Relaxed structures from a DFT study of the etch step *MoOCl2 + *Cl → MoOCl3(g) (the Mo is an adatom, and takes Cl from the terrace) on Mo(110) with 5.4 Cl per nm² on its terrace

They can include metastable forms and reference structures, such as a clean host or a free molecule. Learned potentials proposed many of the starting structures, and made any amorphous part.

A slab (Cl8Mo65O), relaxed in r2SCAN+rVV10 with the first 32 atoms held:
74
Lattice="10.8912 0 0 -3.6304 10.2683 0 0 0 22.5" pbc="T T F"
Mo 0.908 1.284 6
Mo 3.63 1.284 6
Mo 6.353 1.284 6
Mo 9.076 1.284 6
Mo 0 3.851 6
Mo 2.723 3.851 6
Mo 5.446 3.851 6
Mo 8.168 3.851 6
Mo -0.908 6.418 6
Mo 1.815 6.418 6
Mo 4.538 6.418 6
Mo 7.261 6.418 6
Mo -1.815 8.985 6
Mo 0.908 8.985 6
Mo 3.63 8.985 6
Mo 6.353 8.985 6
Mo 0 0 8.223
Mo 2.723 0 8.223
Mo 5.446 0 8.223
Mo 8.168 0 8.223
Mo -0.908 2.567 8.223
Mo 1.815 2.567 8.223
Mo 4.538 2.567 8.223
Mo 7.261 2.567 8.223
Mo -1.815 5.134 8.223
Mo 0.908 5.134 8.223
Mo 3.63 5.134 8.223
Mo 6.353 5.134 8.223
Mo -2.723 7.701 8.223
Mo 0 7.701 8.223
Mo 2.723 7.701 8.223
Mo 5.446 7.701 8.223
Mo 3.637 1.297 10.43
Mo 6.367 1.272 10.449
Mo 2.733 3.827 10.395
Mo 8.157 3.868 10.415
Mo 4.511 6.42 10.425
Mo -1.798 8.977 10.445
Mo 0.892 8.978 10.448
Mo 6.355 9.002 10.409
Mo 0.928 1.273 10.494
Mo 9.054 1.288 10.469
Mo 0 3.845 10.459
Mo 5.46 3.874 10.451
Mo -0.898 6.426 10.483
Mo 1.815 6.409 10.477
Mo 7.263 6.414 10.454
Mo 3.64 8.993 10.488
Mo 4.487 2.566 12.495
Mo 0.991 5.003 12.54
Mo -0.016 0.046 12.56
Mo 5.479 0.001 12.582
Mo 9.915 2.592 12.553
Mo 6.338 5.187 12.584
Mo 5.489 7.704 12.6
Mo -2.716 7.777 12.551
Mo 1.779 2.565 12.716
Mo 7.273 2.583 12.694
Mo 3.629 5.096 12.725
Mo 9.047 5.097 12.68
Mo -0.023 7.666 12.728
Mo 2.648 7.708 12.694
Mo -0.773 10.205 12.67
Mo 4.557 10.258 12.69
Cl 3.327 1.71 14.53
Cl -0.193 5.733 14.534
Cl 6.792 0.957 14.565
Cl 0.116 1.746 14.569
Cl 7.471 4.328 14.596
Mo 4.214 6.788 14.602
Cl -1.478 8.693 14.584
O 3.876 5.001 14.733
Cl 5.561 8.969 14.837
Cl 2.281 8.063 15.232

A slab (Cl8Mo65O), relaxed in r2SCAN+rVV10 with the first 32 atoms held:
74
Lattice="10.8912 0 0 -3.6304 10.2683 0 0 0 22.5" pbc="T T F"
Mo 0.908 1.284 6
Mo 3.63 1.284 6
Mo 6.353 1.284 6
Mo 9.076 1.284 6
Mo 0 3.851 6
Mo 2.723 3.851 6
Mo 5.446 3.851 6
Mo 8.168 3.851 6
Mo -0.908 6.418 6
Mo 1.815 6.418 6
Mo 4.538 6.418 6
Mo 7.261 6.418 6
Mo -1.815 8.985 6
Mo 0.908 8.985 6
Mo 3.63 8.985 6
Mo 6.353 8.985 6
Mo 0 0 8.223
Mo 2.723 0 8.223
Mo 5.446 0 8.223
Mo 8.168 0 8.223
Mo -0.908 2.567 8.223
Mo 1.815 2.567 8.223
Mo 4.538 2.567 8.223
Mo 7.261 2.567 8.223
Mo -1.815 5.134 8.223
Mo 0.908 5.134 8.223
Mo 3.63 5.134 8.223
Mo 6.353 5.134 8.223
Mo -2.723 7.701 8.223
Mo 0 7.701 8.223
Mo 2.723 7.701 8.223
Mo 5.446 7.701 8.223
Mo 6.359 1.271 10.426
Mo 2.724 3.834 10.414
Mo 8.139 3.876 10.435
Mo -0.9 6.428 10.434
Mo 4.527 6.4 10.446
Mo 7.259 6.399 10.444
Mo 0.911 8.984 10.445
Mo 6.378 9.006 10.386
Mo 0.928 1.278 10.527
Mo 3.629 1.285 10.462
Mo 9.078 1.281 10.464
Mo 0.004 3.855 10.468
Mo 5.472 3.858 10.46
Mo 1.807 6.412 10.452
Mo -1.812 8.991 10.464
Mo 3.649 8.983 10.455
Mo 4.514 2.518 12.512
Mo 9.921 2.607 12.505
Mo 0.993 5.048 12.606
Mo 3.584 5.133 12.584
Mo -2.722 7.714 12.558
Mo 0.016 7.654 12.6
Mo 5.494 7.749 12.573
Mo 1.877 10.259 12.603
Mo 4.628 10.25 12.608
Mo 10.845 0.014 12.728
Mo 7.213 2.523 12.675
Mo 1.782 2.617 12.741
Mo 6.313 5.108 12.729
Mo -1.84 5.212 12.676
Mo 2.714 7.706 12.699
Mo -0.749 10.165 12.712
O 4.875 5.043 14.281
Cl -0.219 5.979 14.55
Cl -2.27 9.139 14.543
Cl 6.979 0.809 14.564
Cl 3.324 1.72 14.55
Cl 0.083 1.855 14.562
Cl 7.747 4.162 14.568
Mo 4.592 6.859 14.63
Cl 2.51 7.924 15.171
Cl 5.657 7.88 16.405

A slab (Cl5Mo64), relaxed in r2SCAN+rVV10 with the first 32 atoms held:
69
Lattice="10.8912 0 0 -3.6304 10.2683 0 0 0 22.5" pbc="T T F"
Mo 0.908 1.284 6
Mo 3.63 1.284 6
Mo 6.353 1.284 6
Mo 9.076 1.284 6
Mo 0 3.851 6
Mo 2.723 3.851 6
Mo 5.446 3.851 6
Mo 8.168 3.851 6
Mo -0.908 6.418 6
Mo 1.815 6.418 6
Mo 4.538 6.418 6
Mo 7.261 6.418 6
Mo -1.815 8.985 6
Mo 0.908 8.985 6
Mo 3.63 8.985 6
Mo 6.353 8.985 6
Mo 0 0 8.223
Mo 2.723 0 8.223
Mo 5.446 0 8.223
Mo 8.168 0 8.223
Mo -0.908 2.567 8.223
Mo 1.815 2.567 8.223
Mo 4.538 2.567 8.223
Mo 7.261 2.567 8.223
Mo -1.815 5.134 8.223
Mo 0.908 5.134 8.223
Mo 3.63 5.134 8.223
Mo 6.353 5.134 8.223
Mo -2.723 7.701 8.223
Mo 0 7.701 8.223
Mo 2.723 7.701 8.223
Mo 5.446 7.701 8.223
Mo 3.629 1.297 10.447
Mo 6.351 1.278 10.443
Mo 2.735 3.848 10.444
Mo 5.482 3.864 10.448
Mo 8.167 3.865 10.446
Mo 1.811 6.418 10.445
Mo 4.537 6.413 10.439
Mo 6.346 8.966 10.417
Mo 0.929 1.28 10.494
Mo 9.067 1.285 10.461
Mo 0.017 3.847 10.451
Mo -0.906 6.427 10.459
Mo 7.258 6.414 10.456
Mo -1.822 8.981 10.473
Mo 0.88 8.975 10.455
Mo 3.624 8.988 10.45
Mo 4.491 2.583 12.55
Mo 10.828 0.021 12.63
Mo 9.955 2.595 12.56
Mo -1.782 5.074 12.591
Mo 0.902 5.118 12.577
Mo 3.616 5.129 12.571
Mo 6.286 5.184 12.606
Mo 0.067 7.649 12.626
Mo 2.72 7.69 12.565
Mo 5.471 7.689 12.579
Mo 8.122 7.785 12.597
Mo 4.601 10.216 12.589
Mo 1.86 10.255 12.605
Mo 7.228 2.545 12.69
Mo 1.773 2.583 12.743
Mo -0.766 10.255 12.683
Cl 7.603 4.357 14.537
Cl -1.281 8.5 14.537
Cl 6.961 0.787 14.557
Cl 0.069 1.63 14.591
Cl 3.307 1.725 14.578

A slab (Cl8Mo65O), relaxed in r2SCAN+rVV10 with the first 32 atoms held:
74
Lattice="10.8912 0 0 -3.6304 10.2683 0 0 0 22.5" pbc="T T F"
Mo 0.908 1.284 6
Mo 3.63 1.284 6
Mo 6.353 1.284 6
Mo 9.076 1.284 6
Mo 0 3.851 6
Mo 2.723 3.851 6
Mo 5.446 3.851 6
Mo 8.168 3.851 6
Mo -0.908 6.418 6
Mo 1.815 6.418 6
Mo 4.538 6.418 6
Mo 7.261 6.418 6
Mo -1.815 8.985 6
Mo 0.908 8.985 6
Mo 3.63 8.985 6
Mo 6.353 8.985 6
Mo 0 0 8.223
Mo 2.723 0 8.223
Mo 5.446 0 8.223
Mo 8.168 0 8.223
Mo -0.908 2.567 8.223
Mo 1.815 2.567 8.223
Mo 4.538 2.567 8.223
Mo 7.261 2.567 8.223
Mo -1.815 5.134 8.223
Mo 0.908 5.134 8.223
Mo 3.63 5.134 8.223
Mo 6.353 5.134 8.223
Mo -2.723 7.701 8.223
Mo 0 7.701 8.223
Mo 2.723 7.701 8.223
Mo 5.446 7.701 8.223
Mo 0.907 1.284 10.423
Mo 2.718 3.845 10.385
Mo 5.417 3.866 10.437
Mo 1.846 6.404 10.442
Mo 4.547 6.411 10.434
Mo 7.236 6.439 10.436
Mo 3.653 8.96 10.443
Mo 6.357 8.991 10.385
Mo 3.638 1.28 10.467
Mo 6.353 1.284 10.474
Mo 9.065 1.285 10.464
Mo 8.17 3.849 10.508
Mo -0.005 3.86 10.464
Mo -0.908 6.418 10.474
Mo -1.81 8.979 10.467
Mo 0.898 8.991 10.506
Mo 0.027 0.043 12.456
Mo 1.784 2.528 12.456
Mo 8.188 0.04 12.616
Mo 4.518 2.528 12.622
Mo 7.174 2.619 12.582
Mo 0.877 5.102 12.616
Mo 3.551 5.058 12.6
Mo 8.998 5.199 12.581
Mo 0.078 7.633 12.564
Mo -2.693 7.733 12.622
Mo 5.491 7.801 12.6
Mo 1.905 10.218 12.565
Mo 2.751 7.682 12.734
Mo 6.365 5.125 12.779
Mo 2.686 0.026 12.874
Mo -0.874 2.543 12.871
Cl 0.916 1.278 14.528
Cl 4.431 0.883 14.581
Cl 8.283 1.665 14.586
Cl -0.624 4.472 14.586
Cl -1.17 8.364 14.581
O 6.166 5.265 14.739
Mo 4.657 6.334 14.672
Cl 3.235 4.393 14.997
Cl 6.018 8.319 14.996
Cl 2.68 7.74 15.238

A slab (Cl8Mo65O), relaxed in r2SCAN+rVV10 with the first 32 atoms held:
74
Lattice="10.8912 0 0 -3.6304 10.2683 0 0 0 22.5" pbc="T T F"
Mo 0.908 1.284 6
Mo 3.63 1.284 6
Mo 6.353 1.284 6
Mo 9.076 1.284 6
Mo 0 3.851 6
Mo 2.723 3.851 6
Mo 5.446 3.851 6
Mo 8.168 3.851 6
Mo -0.908 6.418 6
Mo 1.815 6.418 6
Mo 4.538 6.418 6
Mo 7.261 6.418 6
Mo -1.815 8.985 6
Mo 0.908 8.985 6
Mo 3.63 8.985 6
Mo 6.353 8.985 6
Mo 0 0 8.223
Mo 2.723 0 8.223
Mo 5.446 0 8.223
Mo 8.168 0 8.223
Mo -0.908 2.567 8.223
Mo 1.815 2.567 8.223
Mo 4.538 2.567 8.223
Mo 7.261 2.567 8.223
Mo -1.815 5.134 8.223
Mo 0.908 5.134 8.223
Mo 3.63 5.134 8.223
Mo 6.353 5.134 8.223
Mo -2.723 7.701 8.223
Mo 0 7.701 8.223
Mo 2.723 7.701 8.223
Mo 5.446 7.701 8.223
Mo 0.907 1.286 10.427
Mo 2.718 3.849 10.389
Mo 5.418 3.864 10.434
Mo 1.849 6.402 10.443
Mo 4.542 6.408 10.43
Mo 7.242 6.438 10.437
Mo 3.646 8.96 10.434
Mo 6.364 8.988 10.385
Mo 3.634 1.28 10.462
Mo 6.352 1.286 10.468
Mo 9.064 1.284 10.458
Mo 8.175 3.849 10.506
Mo -0.005 3.861 10.466
Mo -0.916 6.426 10.485
Mo -1.81 8.976 10.482
Mo 0.896 8.991 10.506
Mo 0.026 0.046 12.453
Mo 1.785 2.533 12.463
Mo 8.183 0.044 12.598
Mo 4.513 2.526 12.605
Mo 7.183 2.609 12.58
Mo 0.879 5.103 12.626
Mo 3.549 5.062 12.62
Mo 8.986 5.207 12.589
Mo 0.095 7.635 12.564
Mo 5.475 7.781 12.555
Mo 1.905 10.225 12.562
Mo -2.718 7.717 12.7
Mo 2.762 7.7 12.734
Mo 6.365 5.094 12.76
Mo 2.692 0.037 12.873
Mo -0.874 2.546 12.868
Cl 0.926 1.279 14.53
Cl 4.44 0.918 14.579
Cl 8.293 1.638 14.582
Cl -0.636 4.467 14.588
Cl -1.094 8.379 14.585
O 6.177 5.234 14.723
Mo 4.717 6.368 14.654
Cl 6.386 8.199 14.861
Cl 3.179 4.537 15.03
Cl 2.841 7.88 15.248

A slab (Cl8Mo65O), relaxed in r2SCAN+rVV10 with the first 32 atoms held:
74
Lattice="10.8912 0 0 -3.6304 10.2683 0 0 0 22.5" pbc="T T F"
Mo 0.908 1.284 6
Mo 3.63 1.284 6
Mo 6.353 1.284 6
Mo 9.076 1.284 6
Mo 0 3.851 6
Mo 2.723 3.851 6
Mo 5.446 3.851 6
Mo 8.168 3.851 6
Mo -0.908 6.418 6
Mo 1.815 6.418 6
Mo 4.538 6.418 6
Mo 7.261 6.418 6
Mo -1.815 8.985 6
Mo 0.908 8.985 6
Mo 3.63 8.985 6
Mo 6.353 8.985 6
Mo 0 0 8.223
Mo 2.723 0 8.223
Mo 5.446 0 8.223
Mo 8.168 0 8.223
Mo -0.908 2.567 8.223
Mo 1.815 2.567 8.223
Mo 4.538 2.567 8.223
Mo 7.261 2.567 8.223
Mo -1.815 5.134 8.223
Mo 0.908 5.134 8.223
Mo 3.63 5.134 8.223
Mo 6.353 5.134 8.223
Mo -2.723 7.701 8.223
Mo 0 7.701 8.223
Mo 2.723 7.701 8.223
Mo 5.446 7.701 8.223
Mo 0.872 1.266 10.434
Mo 3.623 1.275 10.428
Mo 5.432 3.851 10.448
Mo -0.895 6.436 10.434
Mo 1.832 6.417 10.43
Mo 4.532 6.438 10.43
Mo -1.787 8.963 10.432
Mo 0.938 8.994 10.444
Mo 3.615 9.002 10.444
Mo 6.348 1.283 10.455
Mo 9.069 1.302 10.478
Mo 2.727 3.838 10.455
Mo 8.174 3.838 10.461
Mo -0.005 3.853 10.495
Mo 7.286 6.412 10.48
Mo 6.352 8.981 10.456
Mo 0.021 7.64 12.538
Mo 5.387 7.732 12.514
Mo -3.575 10.166 12.504
Mo 2.771 0.014 12.623
Mo 5.396 0.062 12.556
Mo 1.825 2.468 12.567
Mo 7.268 2.676 12.57
Mo -1.807 5.136 12.644
Mo 0.894 5.069 12.648
Mo 3.648 5.161 12.611
Mo 6.334 5.202 12.605
Mo 8.19 0 12.672
Mo 4.59 2.611 12.725
Mo 2.693 7.668 12.708
Mo 8.138 7.709 12.731
Mo -0.903 2.582 12.846
O 0.755 3.553 14.031
Mo 2.828 3.609 14.54
Cl 9.815 0.638 14.555
Cl 8.495 3.623 14.598
Cl -1.194 6.88 14.551
Cl 6.433 6.888 14.577
Cl 2.901 9.515 14.568
Cl 2.362 1.136 14.886
Cl 3.05 6.049 14.948
Cl 5.066 2.974 15.221
